Relaxed structures from a DFT study of Cu substituting for Ni at the Σ9 (221)[1-10] symmetric tilt grain boundary in CsCl-type NiAl

They can include metastable forms and reference structures, such as a clean host or a free molecule. Learned potentials proposed many of the starting structures, and made any amorphous part.

A periodic cell (Al84CuNi83), relaxed in r2SCAN with the first 21 atoms held:
168
Lattice="6.075 6.075 0 -6.075 6.075 0 0 0 27.7289" pbc="T T T"
Al -4.05 4.291 0.31
Al 0 4.291 0.31
Al 4.05 4.291 0.31
Ni 0 2.107 1.282
Ni -4.05 6.519 1.345
Ni 0 6.519 1.345
Ni 4.05 6.519 1.345
Ni -2.025 8.182 1.282
Ni 2.025 8.182 1.282
Ni -2.025 4.365 26.165
Ni 2.025 4.366 26.165
Ni 0 10.44 26.165
Ni -4.05 5.968 26.339
Ni 0 5.968 26.339
Ni 4.05 5.968 26.339
Al -2.025 2.268 27.45
Al 2.025 2.268 27.45
Al 0 8.343 27.45
Al 0 0.327 27.491
Al -2.025 6.402 27.491
Al 2.025 6.402 27.491
Al -2.025 5.584 2.281
Al 2.025 5.584 2.282
Al 0 11.659 2.281
Al -2.026 2.737 2.741
Al 2.024 2.736 2.741
Ni -4.052 4.204 2.736
Ni -0.002 4.204 2.737
Ni 4.048 4.204 2.737
Al -0.001 8.811 2.741
Ni -0.001 1.59 3.657
Ni -2.026 7.665 3.658
Ni 2.024 7.665 3.658
Al -4.05 6.261 4.004
Al 0 6.261 4.003
Al 4.049 6.262 4.003
Ni -2.026 4.811 4.531
Ni 2.023 4.811 4.531
Ni -0.002 10.886 4.531
Al 0 3.522 5.036
Al -2.026 9.597 5.036
Al 2.024 9.598 5.035
Ni -2.026 2.168 5.433
Ni 2.024 2.166 5.433
Ni -0.001 8.242 5.433
Al -0.001 0.805 5.95
Al -2.025 6.88 5.95
Al 2.024 6.88 5.949
Ni -4.05 5.544 6.408
Ni 0 5.544 6.408
Ni 4.049 5.544 6.408
Al -2.026 4.188 6.909
Al 2.024 4.187 6.908
Al -0.002 10.263 6.909
Ni -0.002 2.834 7.395
Ni -2.027 8.909 7.395
Ni 2.023 8.91 7.392
Al -4.052 7.575 7.833
Al -0.001 7.576 7.832
Al 4.048 7.576 7.832
Ni -0.003 0.143 8.356
Ni -2.025 6.218 8.355
Ni 2.024 6.216 8.353
Al -4.052 4.866 8.782
Al -0.001 4.864 8.783
Al 4.048 4.864 8.783
Ni -2.026 3.552 9.298
Ni 2.024 3.552 9.296
Ni -0.002 9.627 9.298
Al -0.003 2.134 9.777
Al -2.027 8.209 9.777
Al 2.023 8.211 9.77
Ni -4.052 6.853 10.142
Ni 0.001 6.851 10.141
Ni 4.045 6.851 10.141
Al -2.028 5.599 10.872
Al 2.022 5.593 10.876
Al -0.002 11.673 10.873
Ni -4.051 4.13 11.087
Ni -0.006 4.128 11.093
Ni 4.053 4.128 11.092
Al -2.025 2.806 11.63
Al 2.022 2.815 11.621
Al -0.006 8.881 11.63
Ni 0.004 1.737 12.32
Ni -2.036 7.812 12.32
Ni 2.022 7.802 12.29
Ni -4.053 6.201 12.47
Ni 0.006 6.211 12.457
Ni 4.038 6.211 12.457
Al 0.002 3.835 13.582
Al -2.002 5.76 13.604
Al 2.022 5.777 13.629
Al -2.033 9.91 13.582
Al 2.022 9.879 13.554
Al -0.028 11.835 13.604
Al -4.054 7.915 14.149
Al -0.011 7.889 14.172
Al 4.054 7.889 14.172
Ni -2.043 4.004 15.154
Ni 2.022 3.998 15.158
Cu -4.052 5.622 15.218
Ni 0 5.657 15.201
Ni 4.045 5.657 15.201
Ni 0.011 10.079 15.155
Al -0.032 0.518 16.158
Al -1.998 6.593 16.159
Al 2.023 6.579 16.153
Al 0.001 3.358 16.612
Ni -4.051 7.933 16.584
Ni 0.005 7.97 16.606
Ni 4.043 7.97 16.606
Al -2.029 9.433 16.613
Al 2.023 9.409 16.662
Ni -2.023 4.507 17.539
Ni 2.025 4.507 17.535
Ni -0.004 10.582 17.539
Al -4.052 5.912 17.912
Al 0.002 5.907 17.881
Al 4.044 5.907 17.88
Ni -0.003 1.281 18.404
Ni -2.026 7.356 18.404
Ni 2.023 7.351 18.407
Al -2.027 2.569 18.911
Al 2.023 2.565 18.898
Al -0.001 8.644 18.911
Ni 0.001 3.923 19.308
Ni -2.027 9.998 19.308
Ni 2.024 9.999 19.319
Al -2.024 5.287 19.831
Al 2.024 5.284 19.828
Al -0.003 11.361 19.831
Ni -4.051 6.627 20.297
Ni 0 6.622 20.284
Ni 4.048 6.622 20.284
Al -0.003 1.903 20.784
Al -2.026 7.978 20.784
Al 2.023 7.976 20.786
Ni -2.028 3.256 21.271
Ni 2.023 3.254 21.263
Ni -0.001 9.33 21.271
Al -4.052 4.592 21.714
Al -0.002 4.59 21.71
Al 4.048 4.59 21.71
Ni -2.027 5.949 22.236
Ni 2.022 5.947 22.235
Ni -0.003 12.024 22.236
Al -4.052 7.301 22.664
Al -0.001 7.298 22.66
Al 4.047 7.298 22.66
Ni -0.003 2.539 23.174
Ni -2.025 8.614 23.174
Ni 2.023 8.613 23.175
Al -2.027 3.955 23.648
Al 2.024 3.953 23.646
Al -0.001 10.03 23.648
Ni -4.052 5.31 24.028
Ni -0.002 5.309 24.027
Ni 4.048 5.309 24.026
Al -0.002 0.497 24.749
Al -2.026 6.572 24.749
Al 2.024 6.571 24.749
Ni -4.052 8.04 24.966
Ni -0.002 8.039 24.964
Ni 4.047 8.039 24.965
Al -0.001 3.273 25.513
Al -2.026 9.348 25.512
Al 2.024 9.348 25.513

A slab (Al84CuNi83), relaxed in r2SCAN with the first 21 atoms held:
168
Lattice="6.075 6.075 0 -6.075 6.075 0 0 0 39.63" pbc="T T F"
Ni -2.024 4.349 16.581
Ni 2.026 4.349 16.581
Ni 0.001 10.424 16.581
Ni -4.049 5.957 16.733
Ni 0.001 5.957 16.733
Ni 4.051 5.957 16.733
Al -2.024 2.251 17.849
Al 2.026 2.251 17.849
Al 0.001 8.326 17.849
Al 0.001 0.313 17.891
Al -2.024 6.388 17.891
Al 2.026 6.388 17.891
Al -4.049 4.27 18.435
Al 0.001 4.27 18.435
Al 4.051 4.27 18.435
Ni 0.001 2.087 19.417
Ni -2.024 8.162 19.417
Ni 2.026 8.162 19.417
Ni -4.049 6.499 19.472
Ni 0.001 6.499 19.472
Ni 4.051 6.499 19.472
Al 0.005 0.612 6.497
Al -2.02 6.686 6.496
Al 2.031 6.686 6.497
Ni -4.044 8.022 7.013
Ni 0.006 8.022 7.013
Ni 4.056 8.022 7.013
Al 0.005 3.305 7.236
Al -2.02 9.38 7.236
Al 2.03 9.38 7.236
Ni -2.02 4.579 7.86
Ni 2.03 4.579 7.86
Ni 0.005 10.653 7.86
Al -4.046 5.937 8.208
Al 0.004 5.937 8.208
Al 4.054 5.937 8.208
Ni 0.004 1.226 8.837
Ni -2.021 7.301 8.837
Ni 2.029 7.301 8.837
Al -2.022 2.576 9.283
Al 2.028 2.575 9.283
Al 0.003 8.65 9.283
Ni 0.004 3.941 9.694
Ni -2.021 10.016 9.694
Ni 2.029 10.016 9.694
Al -2.022 5.278 10.21
Al 2.028 5.278 10.21
Al 0.003 11.353 10.21
Ni -4.047 6.62 10.672
Ni 0.003 6.619 10.672
Ni 4.053 6.619 10.672
Al 0.003 1.908 11.177
Al -2.022 7.983 11.177
Al 2.028 7.983 11.177
Ni -2.023 3.259 11.645
Ni 2.027 3.259 11.645
Ni 0.002 9.333 11.644
Al -4.048 4.592 12.102
Al 0.002 4.592 12.102
Al 4.052 4.592 12.102
Ni -2.024 5.955 12.623
Ni 2.026 5.955 12.623
Ni 0.001 12.029 12.623
Al -4.049 7.307 13.047
Al 0.001 7.307 13.047
Al 4.051 7.307 13.047
Ni 0.001 2.541 13.568
Ni -2.024 8.615 13.568
Ni 2.026 8.616 13.568
Al -2.024 3.954 14.038
Al 2.026 3.954 14.038
Al 0.001 10.028 14.038
Ni -4.05 5.317 14.409
Ni 0 5.317 14.409
Ni 4.05 5.317 14.409
Al 0 0.492 15.147
Al -2.025 6.567 15.147
Al 2.026 6.567 15.147
Ni -4.05 8.034 15.359
Ni 0 8.033 15.359
Ni 4.05 8.034 15.359
Al 0.001 3.28 15.897
Al -2.024 9.354 15.897
Al 2.026 9.354 15.897
Al -2.024 5.571 20.412
Al 2.026 5.571 20.412
Al 0.001 11.645 20.412
Al -2.024 2.721 20.873
Al 2.025 2.72 20.874
Ni -4.051 4.188 20.868
Ni 0 4.189 20.867
Ni 4.05 4.188 20.868
Al 0 8.795 20.874
Ni 0 1.576 21.797
Ni -2.026 7.651 21.797
Ni 2.026 7.651 21.797
Al -4.05 6.248 22.135
Al 0.001 6.248 22.135
Al 4.051 6.248 22.135
Ni -2.025 4.799 22.662
Ni 2.026 4.799 22.662
Ni 0 10.872 22.663
Al 0 3.511 23.167
Al -2.025 9.585 23.169
Al 2.026 9.585 23.169
Ni -2.024 2.152 23.574
Ni 2.024 2.152 23.574
Ni 0 8.226 23.574
Al 0 0.789 24.09
Al -2.025 6.865 24.091
Al 2.026 6.865 24.091
Ni -4.051 5.531 24.537
Ni 0 5.532 24.537
Ni 4.051 5.531 24.538
Al -2.025 4.178 25.043
Al 2.025 4.178 25.043
Al 0 10.25 25.045
Ni 0 2.823 25.52
Ni -2.027 8.897 25.525
Ni 2.026 8.896 25.524
Al -4.051 7.558 25.979
Al 0 7.561 25.977
Al 4.05 7.558 25.979
Ni 0 0.123 26.499
Ni -2.025 6.202 26.5
Ni 2.026 6.202 26.5
Al -4.051 4.855 26.917
Al -0.001 4.857 26.916
Al 4.049 4.855 26.917
Ni -2.025 3.55 27.427
Ni 2.025 3.55 27.427
Ni 0 9.627 27.436
Al -0.001 2.119 27.886
Al -2.027 8.196 27.894
Al 2.025 8.197 27.894
Ni -4.053 6.82 28.307
Ni -0.001 6.83 28.301
Ni 4.051 6.821 28.307
Al -2.026 5.583 29.074
Al 2.026 5.582 29.074
Al 0 11.656 29.094
Ni -4.049 4.123 29.225
Ni 0.002 4.117 29.22
Ni 4.051 4.122 29.225
Al -2.022 2.793 29.734
Al 2.024 2.792 29.734
Al 0.001 8.872 29.745
Ni 0.001 1.723 30.369
Ni -2.023 7.797 30.392
Ni 2.025 7.797 30.392
Ni -4.058 6.189 30.635
Ni 0.002 6.178 30.609
Ni 4.063 6.188 30.635
Al 0.002 3.782 31.68
Al -2.089 9.876 31.668
Al 2.093 9.876 31.668
Al -2.016 5.986 31.948
Al 2.021 5.985 31.948
Al 0.003 0.01 32.021
Al -4.021 7.904 32.303
Al 0.002 7.869 32.281
Al 4.025 7.904 32.302
Ni -2.006 4.017 33.136
Ni 2.009 4.017 33.136
Ni -4.037 5.593 33.139
Ni 0.003 5.582 33.141
Ni 4.044 5.593 33.139
Cu 0.002 10.098 33.195

A slab (Al84CuNi83), relaxed in r2SCAN with the first 21 atoms held:
168
Lattice="6.075 6.075 0 -6.075 6.075 0 0 0 39.63" pbc="T T F"
Ni -2.024 4.349 16.581
Ni 2.026 4.349 16.581
Ni 0.001 10.424 16.581
Ni -4.049 5.957 16.733
Ni 0.001 5.957 16.733
Ni 4.051 5.957 16.733
Al -2.024 2.251 17.849
Al 2.026 2.251 17.849
Al 0.001 8.326 17.849
Al 0.001 0.313 17.891
Al -2.024 6.388 17.891
Al 2.026 6.388 17.891
Al -4.049 4.27 18.435
Al 0.001 4.27 18.435
Al 4.051 4.27 18.435
Ni 0.001 2.087 19.417
Ni -2.024 8.162 19.417
Ni 2.026 8.162 19.417
Ni -4.049 6.499 19.472
Ni 0.001 6.499 19.472
Ni 4.051 6.499 19.472
Al 0.004 0.61 6.496
Al -2.021 6.685 6.496
Al 2.029 6.685 6.496
Ni -4.046 8.021 7.013
Ni 0.004 8.021 7.013
Ni 4.054 8.021 7.013
Al 0.004 3.304 7.236
Al -2.021 9.379 7.236
Al 2.029 9.379 7.236
Ni -2.021 4.577 7.86
Ni 2.029 4.577 7.86
Ni 0.004 10.652 7.86
Al -4.047 5.936 8.208
Al 0.003 5.936 8.208
Al 4.053 5.936 8.208
Ni 0.003 1.225 8.837
Ni -2.022 7.3 8.837
Ni 2.028 7.3 8.837
Al -2.023 2.574 9.283
Al 2.027 2.575 9.283
Al 0.002 8.649 9.283
Ni 0.003 3.94 9.694
Ni -2.022 10.015 9.694
Ni 2.028 10.015 9.694
Al -2.023 5.277 10.21
Al 2.027 5.277 10.21
Al 0.002 11.352 10.21
Ni -4.048 6.618 10.672
Ni 0.002 6.618 10.672
Ni 4.052 6.618 10.672
Al 0.002 1.907 11.177
Al -2.023 7.982 11.177
Al 2.027 7.982 11.177
Ni -2.024 3.258 11.645
Ni 2.026 3.258 11.645
Ni 0.001 9.332 11.645
Al -4.049 4.591 12.102
Al 0.001 4.591 12.102
Al 4.051 4.591 12.102
Ni -2.025 5.954 12.623
Ni 2.025 5.954 12.623
Ni 0 12.029 12.623
Al -4.049 7.306 13.047
Al 0.001 7.306 13.047
Al 4.051 7.306 13.047
Ni 0 2.54 13.568
Ni -2.025 8.615 13.568
Ni 2.025 8.615 13.568
Al -2.024 3.953 14.038
Al 2.026 3.953 14.038
Al 0.001 10.028 14.038
Ni -4.051 5.316 14.409
Ni -0.001 5.316 14.409
Ni 4.05 5.316 14.409
Al 0 0.491 15.147
Al -2.025 6.566 15.147
Al 2.025 6.566 15.147
Ni -4.05 8.033 15.359
Ni 0 8.033 15.359
Ni 4.05 8.033 15.359
Al 0.001 3.279 15.898
Al -2.024 9.354 15.898
Al 2.026 9.354 15.898
Al -2.024 5.571 20.412
Al 2.026 5.571 20.412
Al 0.001 11.646 20.412
Al -2.024 2.72 20.874
Al 2.025 2.72 20.874
Ni -4.05 4.188 20.868
Ni 0 4.189 20.867
Ni 4.049 4.189 20.867
Al 0 8.795 20.874
Ni 0 1.576 21.796
Ni -2.025 7.651 21.796
Ni 2.025 7.652 21.796
Al -4.049 6.247 22.137
Al 0 6.248 22.135
Al 4.051 6.248 22.135
Ni -2.025 4.798 22.663
Ni 2.025 4.799 22.662
Ni 0 10.873 22.663
Al 0.001 3.51 23.168
Al -2.025 9.585 23.168
Al 2.025 9.585 23.169
Ni -2.024 2.152 23.574
Ni 2.025 2.151 23.572
Ni -0.001 8.227 23.574
Al 0.001 0.789 24.09
Al -2.026 6.864 24.09
Al 2.025 6.866 24.089
Ni -4.051 5.528 24.542
Ni -0.001 5.53 24.537
Ni 4.05 5.53 24.537
Al -2.025 4.176 25.046
Al 2.025 4.178 25.041
Al -0.001 10.251 25.046
Ni 0.002 2.822 25.523
Ni -2.028 8.896 25.523
Ni 2.024 8.898 25.524
Al -4.051 7.557 25.977
Al -0.002 7.56 25.977
Al 4.05 7.56 25.977
Ni 0 0.125 26.499
Ni -2.026 6.2 26.499
Ni 2.025 6.204 26.494
Al -4.051 4.852 26.925
Al -0.001 4.856 26.917
Al 4.048 4.856 26.917
Ni -2.025 3.55 27.437
Ni 2.024 3.552 27.422
Ni -0.002 9.625 27.437
Al -0.001 2.12 27.891
Al -2.027 8.194 27.891
Al 2.023 8.201 27.89
Ni -4.052 6.825 28.302
Ni 0.001 6.828 28.3
Ni 4.047 6.828 28.3
Al -2.024 5.578 29.067
Al 2.024 5.576 29.063
Al -0.003 11.652 29.067
Ni -4.05 4.119 29.246
Ni -0.002 4.115 29.226
Ni 4.052 4.115 29.226
Al 2.025 2.807 29.726
Al -2.02 2.789 29.751
Al -0.006 8.864 29.751
Ni 0.017 1.706 30.381
Ni -2.043 7.781 30.381
Ni 2.024 7.778 30.358
Ni -4.049 6.176 30.639
Ni 0.006 6.189 30.616
Ni 4.045 6.189 30.615
Al 0.003 3.781 31.682
Al 2.026 9.813 31.706
Al -2.028 9.856 31.682
Al -2.008 5.953 31.928
Al 2.027 5.988 31.95
Al -0.015 12.027 31.927
Al -4.05 7.921 32.261
Al -0.015 7.877 32.305
Al 4.066 7.877 32.306
Ni -2.019 3.996 33.127
Ni 2.025 4.012 33.129
Ni 0.002 5.579 33.14
Ni 4.052 5.579 33.14
Ni -0.006 10.071 33.127
Cu -4.049 5.562 33.245

A slab (Al84CuNi83), relaxed in r2SCAN with the first 21 atoms held:
168
Lattice="6.075 6.075 0 -6.075 6.075 0 0 0 39.63" pbc="T T F"
Ni -2.024 4.349 16.581
Ni 2.026 4.349 16.581
Ni 0.001 10.424 16.581
Ni -4.049 5.957 16.733
Ni 0.001 5.957 16.733
Ni 4.051 5.957 16.733
Al -2.024 2.251 17.849
Al 2.026 2.251 17.849
Al 0.001 8.326 17.849
Al 0.001 0.313 17.891
Al -2.024 6.388 17.891
Al 2.026 6.388 17.891
Al -4.049 4.27 18.435
Al 0.001 4.27 18.435
Al 4.051 4.27 18.435
Ni 0.001 2.087 19.417
Ni -2.024 8.162 19.417
Ni 2.026 8.162 19.417
Ni -4.049 6.499 19.472
Ni 0.001 6.499 19.472
Ni 4.051 6.499 19.472
Al 0.004 0.61 6.496
Al -2.021 6.685 6.496
Al 2.029 6.685 6.496
Ni -4.046 8.021 7.013
Ni 0.004 8.021 7.013
Ni 4.054 8.021 7.013
Al 0.004 3.304 7.236
Al -2.021 9.379 7.236
Al 2.028 9.379 7.236
Ni -2.021 4.577 7.86
Ni 2.029 4.577 7.86
Ni 0.004 10.652 7.86
Al -4.047 5.936 8.208
Al 0.003 5.936 8.208
Al 4.053 5.936 8.208
Ni 0.003 1.225 8.837
Ni -2.022 7.3 8.837
Ni 2.028 7.3 8.837
Al -2.023 2.574 9.283
Al 2.027 2.574 9.283
Al 0.002 8.649 9.283
Ni 0.003 3.94 9.694
Ni -2.022 10.015 9.694
Ni 2.028 10.015 9.694
Al -2.023 5.277 10.21
Al 2.027 5.277 10.21
Al 0.002 11.352 10.21
Ni -4.048 6.618 10.672
Ni 0.002 6.618 10.672
Ni 4.052 6.618 10.672
Al 0.002 1.907 11.177
Al -2.023 7.982 11.177
Al 2.026 7.982 11.177
Ni -2.024 3.257 11.645
Ni 2.026 3.257 11.645
Ni 0.001 9.332 11.645
Al -4.049 4.591 12.102
Al 0.001 4.591 12.102
Al 4.051 4.591 12.102
Ni -2.025 5.954 12.623
Ni 2.025 5.954 12.623
Ni 0 12.029 12.623
Al -4.049 7.306 13.047
Al 0.001 7.306 13.047
Al 4.051 7.306 13.047
Ni 0 2.54 13.568
Ni -2.025 8.615 13.568
Ni 2.025 8.614 13.568
Al -2.024 3.953 14.038
Al 2.026 3.953 14.038
Al 0 10.028 14.038
Ni -4.051 5.316 14.409
Ni -0.001 5.316 14.409
Ni 4.049 5.316 14.409
Al 0 0.491 15.147
Al -2.025 6.566 15.147
Al 2.025 6.566 15.147
Ni -4.051 8.033 15.359
Ni -0.001 8.033 15.359
Ni 4.049 8.033 15.359
Al 0.001 3.279 15.898
Al -2.024 9.354 15.898
Al 2.026 9.354 15.898
Al -2.024 5.572 20.413
Al 2.026 5.572 20.413
Al 0.001 11.646 20.413
Al -2.025 2.721 20.874
Al 2.025 2.721 20.874
Ni -4.051 4.189 20.868
Ni -0.001 4.189 20.868
Ni 4.049 4.189 20.868
Al 0 8.795 20.874
Ni -0.001 1.577 21.797
Ni -2.026 7.653 21.797
Ni 2.025 7.653 21.797
Al -4.05 6.249 22.137
Al 0 6.248 22.137
Al 4.05 6.249 22.137
Ni -2.026 4.799 22.664
Ni 2.025 4.799 22.664
Ni 0 10.874 22.662
Al 0 3.511 23.168
Al -2.025 9.586 23.17
Al 2.025 9.586 23.17
Ni -2.026 2.152 23.576
Ni 2.024 2.152 23.576
Ni -0.001 8.228 23.571
Al -0.001 0.79 24.09
Al -2.026 6.865 24.09
Al 2.024 6.865 24.091
Ni -4.052 5.529 24.541
Ni -0.001 5.528 24.541
Ni 4.049 5.529 24.541
Al -2.027 4.177 25.048
Al 2.024 4.177 25.048
Al -0.002 10.251 25.046
Ni -0.002 2.824 25.521
Ni -2.027 8.898 25.525
Ni 2.023 8.898 25.525
Al -4.052 7.559 25.978
Al -0.002 7.558 25.974
Al 4.047 7.559 25.978
Ni -0.002 0.127 26.494
Ni -2.026 6.201 26.499
Ni 2.023 6.201 26.5
Al -4.056 4.857 26.925
Al -0.003 4.855 26.924
Al 4.05 4.857 26.926
Ni -2.028 3.547 27.438
Ni 2.023 3.547 27.438
Ni -0.003 9.616 27.434
Al -0.003 2.126 27.886
Al -2.029 8.196 27.891
Al 2.023 8.196 27.891
Ni -4.06 6.84 28.309
Ni -0.003 6.837 28.299
Ni 4.054 6.84 28.309
Al -2.053 5.567 29.041
Al 2.047 5.567 29.041
Al -0.003 11.65 29.054
Ni -4.055 4.105 29.238
Ni -0.002 4.114 29.237
Ni 4.052 4.104 29.238
Al -2.031 2.798 29.762
Al 2.026 2.797 29.762
Al -0.002 8.897 29.763
Ni -0.003 1.696 30.357
Ni -2.013 7.759 30.366
Ni 2.008 7.759 30.366
Ni -4.042 6.18 30.623
Cu -0.002 6.17 30.594
Ni 4.039 6.179 30.623
Al -0.002 3.72 31.717
Al -2.033 9.828 31.694
Al 2.029 9.828 31.694
Al -0.001 12.02 31.908
Al -2.06 6.021 32.02
Al 2.058 6.022 32.021
Al -4.086 7.865 32.319
Al 4.083 7.865 32.319
Al -0.003 7.889 32.354
Ni -2.031 3.992 33.109
Ni 2.025 3.992 33.108
Ni -4.083 5.558 33.148
Ni -0.001 5.578 33.105
Ni 4.082 5.558 33.148
Ni -0.002 10.082 33.141
